Relaxed structures from a DFT study of the Si-rich antiphase boundary on (0 0 1) with displacement vector 1/3[0 0 -1] in C11b MoSi2

They can include metastable forms and reference structures, such as a clean host or a free molecule. Learned potentials proposed many of the starting structures, and made any amorphous part.

The faulted cell (Mo9Si20), relaxed in r2SCAN:
29
Lattice="3.2018 0 0.0016 0 3.2018 0.0002 1.6193 1.6029 37.6907" pbc="T T T"
Mo 0 0 0
Si 1.601 1.601 1.288
Si 3.202 3.202 2.62
Mo 1.601 1.601 3.913
Si 3.202 3.201 5.195
Si 1.602 1.601 6.525
Mo 3.203 3.202 7.831
Si 1.604 1.601 9.13
Si 3.212 3.203 10.399
Si 1.618 1.603 11.67
Mo 3.22 3.204 12.968
Si 1.619 1.603 14.275
Si 3.22 3.204 15.604
Mo 1.619 1.603 16.887
Si 3.22 3.204 18.179
Si 1.619 1.603 19.511
Mo 3.22 3.204 20.803
Si 1.619 1.603 22.086
Si 3.22 3.204 23.415
Mo 1.619 1.603 24.721
Si 3.222 3.204 26.02
Si 1.628 1.604 27.29
Si 3.236 3.206 28.56
Mo 1.637 1.605 29.859
Si 3.238 3.206 31.165
Si 1.637 1.605 32.495
Mo 3.238 3.206 33.777
Si 1.637 1.605 35.069
Si 3.239 3.206 36.402
